Relaxed structures from a DFT study of O at the coincidence interface of Cu(111) with two sheets of graphene

They can include metastable forms and reference structures, such as a clean host or a free molecule. Learned potentials proposed many of the starting structures, and made any amorphous part.

A periodic cell (Cu108O), relaxed in r2SCAN+rVV10:
109
Lattice="10.6787 0 0 0 10.6787 0 0 0 10.6787" pbc="T T T"
O 1.778 1.781 1.78
Cu 3.733 1.778 1.778
Cu 7.117 1.781 1.78
Cu 10.501 1.784 1.781
Cu 5.363 3.584 1.78
Cu 8.867 3.587 1.78
Cu 1.778 3.739 1.78
Cu 3.584 5.369 1.779
Cu 7.115 5.352 1.78
Cu 10.652 5.368 1.781
Cu 1.778 7.12 1.78
Cu 5.348 7.122 1.78
Cu 8.886 7.119 1.78
Cu 3.582 8.873 1.778
Cu 7.119 8.889 1.78
Cu 10.65 8.872 1.78
Cu 1.777 10.502 1.779
Cu 5.367 10.654 1.779
Cu 8.871 10.656 1.779
Cu 5.363 1.779 3.585
Cu 8.868 1.782 3.585
Cu 3.577 3.581 3.581
Cu 7.114 3.57 3.569
Cu 10.655 3.581 3.581
Cu 8.887 5.348 3.568
Cu 1.778 5.368 3.587
Cu 5.345 5.351 3.567
Cu 3.567 7.122 3.569
Cu 7.117 7.121 3.565
Cu 10.667 7.12 3.569
Cu 1.776 8.873 3.585
Cu 5.346 8.892 3.567
Cu 8.889 8.891 3.568
Cu 3.577 10.659 3.581
Cu 7.118 10.67 3.569
Cu 10.657 10.66 3.581
Cu 1.777 1.779 3.735
Cu 5.344 3.569 5.348
Cu 8.887 3.568 5.349
Cu 7.115 5.346 5.344
Cu 10.668 5.348 5.348
Cu 3.565 5.35 5.348
Cu 5.342 7.122 5.344
Cu 8.892 7.12 5.344
Cu 3.564 8.892 5.349
Cu 7.117 8.895 5.345
Cu 10.668 8.892 5.349
Cu 5.346 10.67 5.349
Cu 8.889 10.672 5.349
Cu 3.582 1.78 5.367
Cu 7.116 1.781 5.351
Cu 10.653 1.781 5.369
Cu 1.779 3.584 5.367
Cu 1.778 7.121 5.351
Cu 1.777 10.655 5.369
Cu 1.778 1.781 7.119
Cu 5.348 1.781 7.118
Cu 8.886 1.781 7.119
Cu 3.566 3.571 7.118
Cu 7.116 3.567 7.118
Cu 10.668 3.57 7.118
Cu 5.342 5.347 7.118
Cu 8.891 5.346 7.118
Cu 1.777 5.351 7.117
Cu 3.562 7.121 7.119
Cu 7.117 7.12 7.119
Cu 10.671 7.12 7.119
Cu 1.778 8.89 7.12
Cu 5.343 8.895 7.119
Cu 8.892 8.894 7.12
Cu 3.566 10.67 7.119
Cu 7.118 10.674 7.12
Cu 10.667 10.67 7.12
Cu 3.581 1.781 8.869
Cu 7.118 1.781 8.887
Cu 10.651 1.782 8.871
Cu 1.778 3.586 8.869
Cu 5.345 3.569 8.889
Cu 8.888 3.57 8.889
Cu 3.565 5.349 8.888
Cu 7.117 5.346 8.893
Cu 10.669 5.349 8.889
Cu 1.777 7.119 8.886
Cu 5.342 7.12 8.894
Cu 8.892 7.119 8.893
Cu 3.566 8.892 8.89
Cu 7.119 8.894 8.893
Cu 10.669 8.891 8.889
Cu 1.776 10.657 8.87
Cu 5.347 10.672 8.889
Cu 8.89 10.671 8.89
Cu 1.778 1.782 10.503
Cu 5.365 1.78 10.652
Cu 8.87 1.783 10.653
Cu 3.577 3.58 10.656
Cu 7.116 3.57 10.669
Cu 10.657 3.582 10.657
Cu 5.345 5.349 10.67
Cu 8.888 5.348 10.671
Cu 1.779 5.367 10.652
Cu 3.567 7.121 10.668
Cu 7.117 7.12 10.673
Cu 10.667 7.119 10.669
Cu 1.777 8.873 10.651
Cu 5.347 8.892 10.67
Cu 8.889 8.89 10.671
Cu 3.578 10.66 10.656
Cu 7.12 10.671 10.669
Cu 10.656 10.659 10.657

A periodic cell (Cu107O), relaxed in r2SCAN+rVV10:
108
Lattice="10.6787 0 0 0 10.6787 0 0 0 10.6787" pbc="T T T"
O 7.11 0.925 0.002
Cu 1.775 1.772 0.002
Cu 5.303 1.786 0.004
Cu 8.93 1.781 0.001
Cu 3.557 3.55 0.003
Cu 10.673 3.55 0.003
Cu 7.119 3.621 0.003
Cu 1.776 5.328 0.002
Cu 5.33 5.341 0.003
Cu 8.904 5.342 0.002
Cu 0.001 7.111 0.003
Cu 3.553 7.109 0.002
Cu 7.115 7.126 0.002
Cu 1.779 8.89 0.002
Cu 5.347 8.898 0.002
Cu 8.882 8.899 0
Cu -0.001 10.663 0.003
Cu 3.555 10.667 0.002
Cu 3.556 1.774 1.784
Cu 7.117 1.784 1.817
Cu 10.675 1.771 1.783
Cu 1.774 3.558 1.784
Cu 5.333 3.566 1.787
Cu 8.9 3.566 1.787
Cu -0.001 5.342 1.784
Cu 3.554 5.341 1.784
Cu 7.117 5.342 1.791
Cu 1.777 7.121 1.782
Cu 5.34 7.121 1.78
Cu 8.893 7.122 1.779
Cu 3.563 8.897 1.778
Cu 7.115 8.9 1.77
Cu 10.672 8.897 1.776
Cu 1.777 10.672 1.782
Cu 5.337 10.658 1.785
Cu 8.897 10.656 1.784
Cu 1.776 1.776 3.561
Cu 5.337 1.773 3.564
Cu 8.896 1.772 3.563
Cu 7.118 3.549 3.561
Cu 3.555 3.558 3.564
Cu 10.675 3.558 3.563
Cu 1.776 5.338 3.562
Cu 5.335 5.342 3.564
Cu 8.898 5.342 3.565
Cu 3.558 7.119 3.562
Cu 7.118 7.112 3.566
Cu 10.674 7.12 3.561
Cu 1.777 8.896 3.561
Cu 5.342 8.896 3.558
Cu 8.891 8.897 3.558
Cu 3.557 10.674 3.563
Cu 7.117 10.664 3.565
Cu 10.677 10.674 3.563
Cu 3.559 1.776 5.341
Cu 7.116 1.771 5.341
Cu 10.674 1.776 5.342
Cu 1.777 3.555 5.341
Cu 5.336 3.558 5.341
Cu 8.897 3.557 5.341
Cu 3.556 5.338 5.341
Cu 7.116 5.327 5.341
Cu 10.676 5.338 5.342
Cu 1.777 7.117 5.341
Cu 5.337 7.122 5.343
Cu 8.896 7.122 5.342
Cu 3.558 8.895 5.342
Cu 7.116 8.891 5.342
Cu 10.675 8.896 5.342
Cu 1.778 10.675 5.342
Cu 5.338 10.672 5.343
Cu 8.894 10.673 5.342
Cu 1.777 1.776 7.123
Cu 5.335 1.773 7.12
Cu 8.896 1.774 7.119
Cu 7.117 3.549 7.121
Cu 3.555 3.558 7.12
Cu 10.677 3.558 7.119
Cu 1.777 5.338 7.121
Cu 5.335 5.34 7.119
Cu 8.898 5.341 7.118
Cu 3.559 7.118 7.122
Cu 7.116 7.11 7.117
Cu 10.675 7.12 7.122
Cu 1.778 8.896 7.122
Cu 5.342 8.897 7.126
Cu 8.892 8.897 7.127
Cu 3.558 10.673 7.121
Cu 7.115 10.668 7.12
Cu 10.677 10.674 7.119
Cu 3.556 1.774 8.9
Cu 7.118 1.785 8.867
Cu 10.676 1.772 8.9
Cu 1.776 3.558 8.9
Cu 5.334 3.565 8.898
Cu 8.9 3.566 8.897
Cu 3.555 5.34 8.9
Cu 7.117 5.34 8.895
Cu 10.677 5.343 8.899
Cu 1.779 7.122 8.902
Cu 5.339 7.12 8.903
Cu 8.892 7.121 8.903
Cu 3.563 8.897 8.906
Cu 7.115 8.899 8.912
Cu 10.672 8.896 8.906
Cu 1.779 10.673 8.901
Cu 5.337 10.658 8.9
Cu 8.898 10.657 8.898

A periodic cell (Cu108O), relaxed in r2SCAN+rVV10:
109
Lattice="10.6787 0 0 0 10.6787 0 0 0 10.6787" pbc="T T T"
O 0.894 0.903 0.897
Cu 3.592 1.792 1.79
Cu 7.117 1.787 1.784
Cu 1.791 3.596 1.792
Cu 5.349 3.572 1.785
Cu 8.84 3.621 1.79
Cu 10.675 5.345 1.785
Cu 3.57 5.353 1.786
Cu 7.106 5.355 1.786
Cu 1.784 7.119 1.784
Cu 5.353 7.109 1.786
Cu 8.89 7.11 1.786
Cu 3.619 8.844 1.789
Cu 7.109 8.892 1.785
Cu 10.667 8.867 1.792
Cu 5.342 10.676 1.784
Cu 8.866 10.671 1.792
Cu 10.501 1.956 1.956
Cu 1.95 10.503 1.952
Cu 1.79 1.792 3.594
Cu 5.349 1.788 3.569
Cu 8.841 1.791 3.62
Cu 3.56 3.563 3.562
Cu 7.102 3.577 3.575
Cu 10.67 3.62 3.619
Cu 5.339 5.343 3.567
Cu 1.786 5.353 3.57
Cu 8.885 5.358 3.575
Cu 3.573 7.108 3.574
Cu 7.119 7.121 3.567
Cu 10.674 7.111 3.57
Cu 1.788 8.844 3.619
Cu 5.355 8.888 3.574
Cu 8.898 8.898 3.563
Cu 3.615 10.674 3.616
Cu 7.109 10.676 3.57
Cu 10.668 10.668 3.595
Cu 10.676 1.785 5.342
Cu 5.34 3.569 5.34
Cu 3.567 5.343 5.34
Cu 7.114 5.347 5.345
Cu 5.344 7.118 5.344
Cu 8.892 7.122 5.341
Cu 7.119 8.894 5.341
Cu 1.784 10.677 5.342
Cu 3.567 1.789 5.351
Cu 7.107 1.788 5.354
Cu 1.786 3.572 5.35
Cu 8.885 3.577 5.355
Cu 10.674 5.356 5.354
Cu 1.786 7.109 5.353
Cu 3.574 8.888 5.354
Cu 10.674 8.892 5.352
Cu 5.352 10.676 5.353
Cu 8.89 10.674 5.352
Cu 10.676 -0.001 7.117
Cu 1.783 1.787 7.117
Cu 5.352 1.787 7.106
Cu 8.891 1.788 7.109
Cu 3.575 3.578 7.103
Cu 7.12 3.569 7.119
Cu 10.673 3.571 7.108
Cu 5.345 5.347 7.114
Cu 8.893 5.343 7.118
Cu 1.785 5.354 7.105
Cu 3.567 7.121 7.118
Cu 7.116 7.117 7.115
Cu 10.674 7.11 7.108
Cu 1.785 8.892 7.107
Cu 5.341 8.895 7.119
Cu 8.887 8.888 7.106
Cu 3.569 10.675 7.107
Cu 7.108 10.676 7.108
Cu 3.617 1.792 8.839
Cu 1.79 3.62 8.839
Cu 10.67 8.846 8.843
Cu 8.847 10.674 8.844
Cu 7.109 1.788 8.89
Cu 10.668 1.793 8.865
Cu 5.355 3.576 8.884
Cu 8.897 3.564 8.897
Cu 7.119 5.343 8.892
Cu 3.575 5.358 8.883
Cu 10.674 5.352 8.889
Cu 1.785 7.111 8.889
Cu 5.341 7.122 8.892
Cu 8.886 7.106 8.885
Cu 3.562 8.898 8.896
Cu 7.107 8.888 8.886
Cu 1.792 10.671 8.865
Cu 5.351 10.675 8.889
Cu 1.952 1.955 10.5
Cu 10.514 10.509 10.511
Cu 7.118 -0.001 10.675
Cu 5.341 1.786 10.675
Cu 8.866 1.794 10.667
Cu 3.616 3.62 10.67
Cu 7.108 3.571 10.673
Cu 10.669 3.597 10.667
Cu 1.785 5.344 10.675
Cu 5.353 5.356 10.673
Cu 8.889 5.353 10.674
Cu 3.57 7.11 10.673
Cu 7.109 7.11 10.673
Cu 10.674 7.119 10.674
Cu 8.845 8.846 10.67
Cu 1.792 8.867 10.666
Cu 5.352 8.891 10.674
Cu 3.593 10.669 10.667

A periodic cell (C52Cu84O), relaxed in r2SCAN+rVV10 with the first 38 atoms held:
137
Lattice="7.5521 4.3602 0 -7.5521 4.3602 0 0 0 22.0995" pbc="T T T"
C -0.976 0.972 15.995
C 1.734 1.643 15.992
C 3.09 1.979 15.993
C -0.589 2.314 15.988
C 0.766 2.649 15.987
C -2.912 2.985 15.992
C -1.557 3.321 15.987
C 3.477 3.32 15.992
C -5.236 3.655 15.992
C 4.833 3.656 15.995
C -3.881 3.991 15.993
C 1.154 3.991 15.98
C 2.509 4.326 15.987
C -6.204 4.662 15.993
C -1.17 4.662 15.98
C 0.186 4.997 15.978
C 5.22 4.997 15.995
C -3.493 5.333 15.992
C -2.138 5.668 15.987
C 2.897 5.668 15.988
C 4.252 6.003 15.995
C 0.573 6.339 15.98
C 1.929 6.674 15.987
C -1.75 7.01 15.988
C -0.395 7.345 15.987
C -0.008 8.686 15.992
Cu -1.072 1.363 19.25
Cu 5.219 3.543 19.25
Cu 3.962 5.725 19.25
Cu 1.446 1.365 19.251
Cu -4.851 3.544 19.251
Cu -2.331 3.541 19.253
Cu 0.188 3.544 19.256
Cu 2.705 3.545 19.253
Cu -3.59 5.722 19.251
Cu -1.074 5.722 19.256
Cu 1.443 5.726 19.256
Cu 0.183 7.905 19.253
Cu -2.325 2.093 1.218
Cu 0.191 2.092 1.22
Cu 2.708 2.093 1.219
Cu -6.103 4.274 1.218
Cu -3.585 4.274 1.219
Cu -1.069 4.273 1.217
Cu 1.451 4.273 1.216
Cu 3.967 4.273 1.217
Cu 6.484 4.273 1.218
Cu -2.328 6.454 1.22
Cu 0.19 6.455 1.216
Cu 2.71 6.455 1.218
Cu -1.068 1.366 3.266
Cu 1.452 1.364 3.267
Cu -4.843 3.547 3.266
Cu -2.327 3.546 3.265
Cu 0.192 3.546 3.259
Cu 2.709 3.546 3.265
Cu 5.225 3.549 3.266
Cu -3.586 5.726 3.267
Cu -1.068 5.727 3.259
Cu 1.451 5.728 3.258
Cu 3.968 5.727 3.265
Cu 0.19 7.907 3.265
Cu 0.192 0.64 5.316
Cu -3.586 2.819 5.316
Cu -1.064 2.819 5.306
Cu 1.447 2.819 5.306
Cu 3.968 2.819 5.316
Cu -4.844 5 5.322
Cu -2.326 5.002 5.307
Cu 0.191 5 5.301
Cu 2.708 5.002 5.306
Cu 5.226 5 5.319
Cu -1.07 7.177 5.306
Cu 1.451 7.178 5.307
Cu -2.309 2.1 7.346
Cu -3.571 4.284 7.35
Cu -1.061 4.276 7.346
Cu 1.45 4.276 7.345
Cu 3.96 4.283 7.348
Cu 6.485 4.26 7.347
Cu 0.194 6.451 7.346
Cu 0.195 2.091 7.361
Cu 2.698 2.099 7.351
Cu -6.097 4.261 7.351
Cu -2.327 6.455 7.362
Cu 2.717 6.459 7.36
Cu -1.072 1.342 9.38
Cu 1.462 1.342 9.388
Cu 0.193 3.438 9.397
Cu -2.347 3.534 9.37
Cu 2.737 3.535 9.372
Cu -4.821 3.568 9.387
Cu 5.212 3.568 9.381
Cu -3.608 5.734 9.388
Cu 4 5.734 9.38
Cu -1.16 5.781 9.398
Cu 1.555 5.785 9.393
Cu 0.195 7.935 9.371
O 0.203 5.006 10.392
C 0.288 1.307 12.713
C 1.643 1.643 12.706
C -2.035 1.978 12.721
C -0.679 2.315 12.746
C -4.359 2.649 12.72
C -3.003 2.984 12.717
C 2.029 2.986 12.743
C 3.386 3.32 12.717
C -5.328 3.654 12.709
C 6.097 3.99 12.718
C -2.614 4.326 12.735
C 7.452 4.325 12.714
C 3.773 4.662 12.725
C -4.94 4.996 12.688
C 5.129 4.997 12.708
C -3.584 5.332 12.703
C -3.197 6.673 12.71
C -1.84 7.007 12.743
C 0.868 7.677 12.741
C -0.292 3.655 12.814
C 1.063 3.99 12.82
C -1.261 4.661 12.807
C 1.45 5.332 12.826
C 2.803 5.667 12.758
C -0.874 6.003 12.81
C 0.482 6.338 12.818
Cu 0.186 0.636 21.276
Cu -3.589 2.818 21.276
Cu -1.072 2.816 21.277
Cu 1.444 2.816 21.278
Cu 3.961 2.817 21.276
Cu -4.849 4.997 21.277
Cu -2.332 4.997 21.278
Cu 0.186 4.997 21.28
Cu 2.704 4.999 21.277
Cu 5.221 4.997 21.276
Cu -1.075 7.177 21.277
Cu 1.445 7.177 21.278

A periodic cell (C52Cu84O), relaxed in r2SCAN+rVV10 with the first 38 atoms held:
137
Lattice="7.5521 4.3602 0 -7.5521 4.3602 0 0 0 22.0995" pbc="T T T"
C -0.976 0.972 15.995
C 1.734 1.643 15.992
C 3.09 1.979 15.993
C -0.589 2.314 15.988
C 0.766 2.649 15.987
C -2.912 2.985 15.992
C -1.557 3.321 15.987
C 3.477 3.32 15.992
C -5.236 3.655 15.992
C 4.833 3.656 15.995
C -3.881 3.991 15.993
C 1.154 3.991 15.98
C 2.509 4.326 15.987
C -6.204 4.662 15.993
C -1.17 4.662 15.98
C 0.186 4.997 15.978
C 5.22 4.997 15.995
C -3.493 5.333 15.992
C -2.138 5.668 15.987
C 2.897 5.668 15.988
C 4.252 6.003 15.995
C 0.573 6.339 15.98
C 1.929 6.674 15.987
C -1.75 7.01 15.988
C -0.395 7.345 15.987
C -0.008 8.686 15.992
Cu -1.072 1.363 19.25
Cu 5.219 3.543 19.25
Cu 3.962 5.725 19.25
Cu 1.446 1.365 19.251
Cu -4.851 3.544 19.251
Cu -2.331 3.541 19.253
Cu 0.188 3.544 19.256
Cu 2.705 3.545 19.253
Cu -3.59 5.722 19.251
Cu -1.074 5.722 19.256
Cu 1.443 5.726 19.256
Cu 0.183 7.905 19.253
Cu -2.325 2.089 1.217
Cu 0.195 2.089 1.217
Cu 2.712 2.09 1.22
Cu -6.101 4.27 1.221
Cu -3.584 4.27 1.222
Cu -1.066 4.27 1.218
Cu 1.455 4.271 1.22
Cu 3.972 4.27 1.219
Cu 6.487 4.268 1.221
Cu -2.324 6.448 1.221
Cu 0.193 6.45 1.221
Cu 2.712 6.451 1.22
Cu -1.064 1.361 3.26
Cu 1.454 1.36 3.268
Cu -4.841 3.541 3.27
Cu -2.323 3.541 3.261
Cu 0.196 3.541 3.26
Cu 2.714 3.541 3.268
Cu 5.229 3.541 3.268
Cu -3.582 5.724 3.269
Cu -1.064 5.721 3.268
Cu 1.454 5.722 3.268
Cu 3.971 5.721 3.268
Cu 0.197 7.899 3.268
Cu 0.193 0.632 5.308
Cu -3.579 2.815 5.31
Cu -1.062 2.812 5.304
Cu 1.454 2.814 5.31
Cu 3.972 2.812 5.323
Cu -4.838 4.992 5.32
Cu -2.323 4.989 5.31
Cu 0.197 4.99 5.31
Cu 2.713 4.992 5.319
Cu 5.234 4.992 5.309
Cu -1.062 7.173 5.319
Cu 1.455 7.173 5.324
Cu 0.197 2.087 7.349
Cu -2.313 2.088 7.351
Cu 2.708 2.095 7.353
Cu -6.107 4.271 7.352
Cu -3.579 4.266 7.368
Cu -1.059 4.26 7.351
Cu 1.466 4.269 7.364
Cu 3.991 4.271 7.35
Cu 6.494 4.261 7.363
Cu -2.32 6.43 7.351
Cu 0.203 6.432 7.352
Cu 2.728 6.456 7.352
Cu -1.062 1.242 9.402
Cu 1.483 1.347 9.375
Cu -4.862 3.546 9.39
Cu 2.751 3.545 9.388
Cu 5.23 3.507 9.383
Cu -2.414 3.591 9.408
Cu 0.306 3.597 9.398
Cu -3.593 5.737 9.39
Cu -1.056 5.744 9.373
Cu 1.481 5.739 9.389
Cu 3.953 5.703 9.372
Cu 0.211 7.871 9.386
O -1.045 2.811 10.391
C -0.043 0.039 12.73
C 1.699 1.715 12.723
C -4.301 2.721 12.724
C 2.087 3.057 12.72
C 3.442 3.392 12.694
C -5.27 3.727 12.696
C 6.154 4.063 12.726
C 3.831 4.734 12.72
C -4.884 5.069 12.695
C -3.527 5.403 12.7
C 1.506 5.404 12.712
C 2.862 5.739 12.715
C -0.818 6.073 12.714
C 0.538 6.411 12.702
C -3.141 6.745 12.69
C -1.786 7.081 12.697
C 0.925 7.753 12.693
C 0.343 1.381 12.78
C -1.979 2.049 12.836
C -2.946 3.055 12.787
C -0.236 3.727 12.828
C 1.116 4.062 12.757
C -2.559 4.396 12.759
C -1.204 4.732 12.777
C 5.186 5.071 12.764
C -0.623 2.385 12.854
Cu 0.186 0.635 21.277
Cu -3.59 2.816 21.277
Cu -1.072 2.815 21.278
Cu 1.447 2.816 21.279
Cu 3.964 2.815 21.278
Cu -4.849 4.996 21.277
Cu -2.333 4.994 21.279
Cu 0.188 4.995 21.28
Cu 2.707 4.997 21.278
Cu 5.223 4.995 21.275
Cu -1.073 7.174 21.278
Cu 1.445 7.176 21.28

A periodic cell (C52Cu84O), relaxed in r2SCAN+rVV10 with the first 38 atoms held:
137
Lattice="7.5521 4.3602 0 -7.5521 4.3602 0 0 0 22.0995" pbc="T T T"
C -0.976 0.972 15.995
C 1.734 1.643 15.992
C 3.09 1.979 15.993
C -0.589 2.314 15.988
C 0.766 2.649 15.987
C -2.912 2.985 15.992
C -1.557 3.321 15.987
C 3.477 3.32 15.992
C -5.236 3.655 15.992
C 4.833 3.656 15.995
C -3.881 3.991 15.993
C 1.154 3.991 15.98
C 2.509 4.326 15.987
C -6.204 4.662 15.993
C -1.17 4.662 15.98
C 0.186 4.997 15.978
C 5.22 4.997 15.995
C -3.493 5.333 15.992
C -2.138 5.668 15.987
C 2.897 5.668 15.988
C 4.252 6.003 15.995
C 0.573 6.339 15.98
C 1.929 6.674 15.987
C -1.75 7.01 15.988
C -0.395 7.345 15.987
C -0.008 8.686 15.992
Cu -1.072 1.363 19.25
Cu 5.219 3.543 19.25
Cu 3.962 5.725 19.25
Cu 1.446 1.365 19.251
Cu -4.851 3.544 19.251
Cu -2.331 3.541 19.253
Cu 0.188 3.544 19.256
Cu 2.705 3.545 19.253
Cu -3.59 5.722 19.251
Cu -1.074 5.722 19.256
Cu 1.443 5.726 19.256
Cu 0.183 7.905 19.253
Cu -2.329 2.094 1.218
Cu 0.191 2.094 1.221
Cu 2.708 2.093 1.222
Cu -6.105 4.274 1.221
Cu -3.588 4.272 1.222
Cu -1.07 4.273 1.222
Cu 1.449 4.274 1.222
Cu 3.964 4.272 1.219
Cu 6.483 4.273 1.218
Cu -2.329 6.451 1.223
Cu 0.187 6.454 1.223
Cu 2.704 6.454 1.223
Cu -1.07 1.367 3.261
Cu 1.447 1.367 3.27
Cu -4.848 3.549 3.271
Cu -2.331 3.547 3.27
Cu 0.188 3.547 3.27
Cu 2.705 3.546 3.27
Cu 5.222 3.546 3.263
Cu -3.59 5.726 3.271
Cu -1.069 5.724 3.271
Cu 1.445 5.726 3.271
Cu 3.963 5.726 3.262
Cu 0.188 7.906 3.27
Cu 0.184 0.641 5.313
Cu -3.591 2.816 5.312
Cu -1.071 2.817 5.312
Cu 1.444 2.818 5.322
Cu 3.965 2.819 5.313
Cu -4.849 4.999 5.326
Cu -2.331 5 5.322
Cu 0.186 4.999 5.325
Cu 2.705 5.002 5.312
Cu 5.221 4.999 5.307
Cu -1.076 7.18 5.312
Cu 1.446 7.18 5.322
Cu -2.33 2.089 7.354
Cu 0.194 2.097 7.368
Cu 2.72 2.099 7.355
Cu -6.117 4.284 7.355
Cu -3.592 4.259 7.354
Cu -1.068 4.26 7.354
Cu 1.458 4.284 7.354
Cu 3.968 4.277 7.355
Cu 6.476 4.276 7.354
Cu -2.33 6.45 7.369
Cu 0.173 6.459 7.353
Cu 2.701 6.456 7.369
Cu -0.966 1.427 9.405
Cu 1.477 1.377 9.393
Cu 5.218 3.431 9.41
Cu 2.682 3.533 9.375
Cu -4.87 3.569 9.391
Cu -2.33 3.574 9.374
Cu 0.209 3.57 9.39
Cu -3.596 5.697 9.392
Cu -1.063 5.699 9.39
Cu 1.416 5.734 9.389
Cu 3.862 5.785 9.409
Cu 0.21 7.895 9.375
O 5.229 5.006 10.391
C 0.278 1.304 12.732
C 1.634 1.639 12.687
C -4.367 2.645 12.727
C 2.023 2.981 12.7
C 3.378 3.318 12.745
C -5.336 3.651 12.686
C -0.302 3.651 12.708
C 1.053 3.986 12.698
C -2.625 4.322 12.705
C -1.27 4.659 12.702
C -4.949 4.993 12.678
C -3.593 5.33 12.686
C 1.442 5.328 12.702
C -0.882 6 12.706
C 0.474 6.335 12.699
C -3.205 6.671 12.727
C 0.86 7.677 12.703
C -2.044 1.975 12.823
C -0.691 2.31 12.761
C -3.011 2.979 12.753
C 6.089 3.987 12.823
C 7.442 4.322 12.756
C 3.765 4.658 12.813
C 2.798 5.662 12.75
C -1.85 7.008 12.757
C 5.12 4.993 12.86
Cu 0.185 0.639 21.278
Cu -3.594 2.816 21.278
Cu -1.073 2.815 21.279
Cu 1.446 2.818 21.279
Cu 3.962 2.816 21.278
Cu -4.85 4.997 21.279
Cu -2.334 4.994 21.279
Cu 0.185 4.997 21.282
Cu 2.703 4.998 21.278
Cu 5.219 4.997 21.276
Cu -1.076 7.176 21.279
Cu 1.441 7.179 21.279

A periodic cell (C52Cu84O), relaxed in r2SCAN+rVV10 with the first 38 atoms held:
137
Lattice="7.5521 4.3602 0 -7.5521 4.3602 0 0 0 22.0995" pbc="T T T"
C -0.976 0.972 15.995
C 1.734 1.643 15.992
C 3.09 1.979 15.993
C -0.589 2.314 15.988
C 0.766 2.649 15.987
C -2.912 2.985 15.992
C -1.557 3.321 15.987
C 3.477 3.32 15.992
C -5.236 3.655 15.992
C 4.833 3.656 15.995
C -3.881 3.991 15.993
C 1.154 3.991 15.98
C 2.509 4.326 15.987
C -6.204 4.662 15.993
C -1.17 4.662 15.98
C 0.186 4.997 15.978
C 5.22 4.997 15.995
C -3.493 5.333 15.992
C -2.138 5.668 15.987
C 2.897 5.668 15.988
C 4.252 6.003 15.995
C 0.573 6.339 15.98
C 1.929 6.674 15.987
C -1.75 7.01 15.988
C -0.395 7.345 15.987
C -0.008 8.686 15.992
Cu -1.072 1.363 19.25
Cu 5.219 3.543 19.25
Cu 3.962 5.725 19.25
Cu 1.446 1.365 19.251
Cu -4.851 3.544 19.251
Cu -2.331 3.541 19.253
Cu 0.188 3.544 19.256
Cu 2.705 3.545 19.253
Cu -3.59 5.722 19.251
Cu -1.074 5.722 19.256
Cu 1.443 5.726 19.256
Cu 0.183 7.905 19.253
Cu -2.326 2.092 1.22
Cu 0.191 2.094 1.22
Cu 2.708 2.095 1.221
Cu -6.101 4.276 1.22
Cu -3.585 4.273 1.217
Cu -1.066 4.273 1.217
Cu 1.451 4.274 1.22
Cu 3.968 4.272 1.219
Cu 6.486 4.274 1.218
Cu -2.325 6.455 1.216
Cu 0.194 6.455 1.219
Cu 2.711 6.454 1.219
Cu -1.064 1.365 3.267
Cu 1.451 1.367 3.268
Cu -4.843 3.547 3.267
Cu -2.325 3.546 3.26
Cu 0.193 3.546 3.267
Cu 5.227 3.548 3.266
Cu 2.71 3.55 3.268
Cu -3.584 5.727 3.259
Cu -1.065 5.728 3.259
Cu 1.452 5.728 3.267
Cu 3.968 5.726 3.267
Cu 0.194 7.908 3.267
Cu 0.194 0.64 5.322
Cu -3.581 2.819 5.308
Cu -1.069 2.82 5.308
Cu 1.453 2.821 5.318
Cu 3.968 2.817 5.306
Cu -4.84 5.003 5.308
Cu -2.324 5 5.302
Cu 0.192 5.003 5.309
Cu 2.71 5.001 5.322
Cu 5.229 5.001 5.317
Cu -1.064 7.178 5.307
Cu 1.451 7.18 5.319
Cu 0.183 2.101 7.35
Cu -3.576 4.276 7.349
Cu -1.067 4.277 7.348
Cu 3.969 4.26 7.347
Cu 6.494 4.262 7.348
Cu -2.321 6.451 7.345
Cu -2.322 2.092 7.364
Cu 2.71 2.097 7.363
Cu -6.084 4.286 7.352
Cu 1.445 4.285 7.352
Cu 0.203 6.459 7.363
Cu 2.727 6.461 7.352
Cu -1.053 1.341 9.382
Cu 1.428 1.379 9.387
Cu -2.323 3.434 9.406
Cu -4.861 3.536 9.377
Cu 0.219 3.538 9.373
Cu 2.695 3.568 9.386
Cu 5.234 3.575 9.366
Cu 1.485 5.736 9.389
Cu 3.964 5.698 9.383
Cu -3.676 5.782 9.398
Cu -0.96 5.79 9.394
Cu 0.22 7.932 9.387
O -2.312 5.007 10.389
C 0.313 1.366 12.695
C 1.669 1.701 12.708
C -2.011 2.038 12.74
C -0.656 2.373 12.727
C -4.333 2.708 12.734
C 2.055 3.043 12.704
C 3.412 3.377 12.72
C -5.303 3.713 12.722
C 1.086 4.05 12.709
C 6.121 4.047 12.715
C 7.477 4.384 12.698
C 3.798 4.72 12.705
C 5.154 5.056 12.713
C 1.475 5.391 12.705
C 2.831 5.727 12.7
C 0.504 6.396 12.725
C 0.893 7.738 12.701
C -2.978 3.045 12.79
C -0.27 3.716 12.757
C -1.236 4.719 12.835
C -4.914 5.055 12.751
C -3.561 5.39 12.826
C -0.85 6.06 12.79
C -3.174 6.731 12.782
C -1.818 7.066 12.768
C -2.592 4.384 12.858
Cu 0.187 0.638 21.277
Cu -3.59 2.817 21.276
Cu -1.074 2.815 21.278
Cu 1.444 2.818 21.278
Cu 3.961 2.816 21.277
Cu -4.848 4.998 21.277
Cu -2.332 4.996 21.278
Cu 0.186 4.999 21.28
Cu 2.704 4.998 21.278
Cu 5.221 4.995 21.275
Cu -1.072 7.177 21.278
Cu 1.446 7.179 21.278
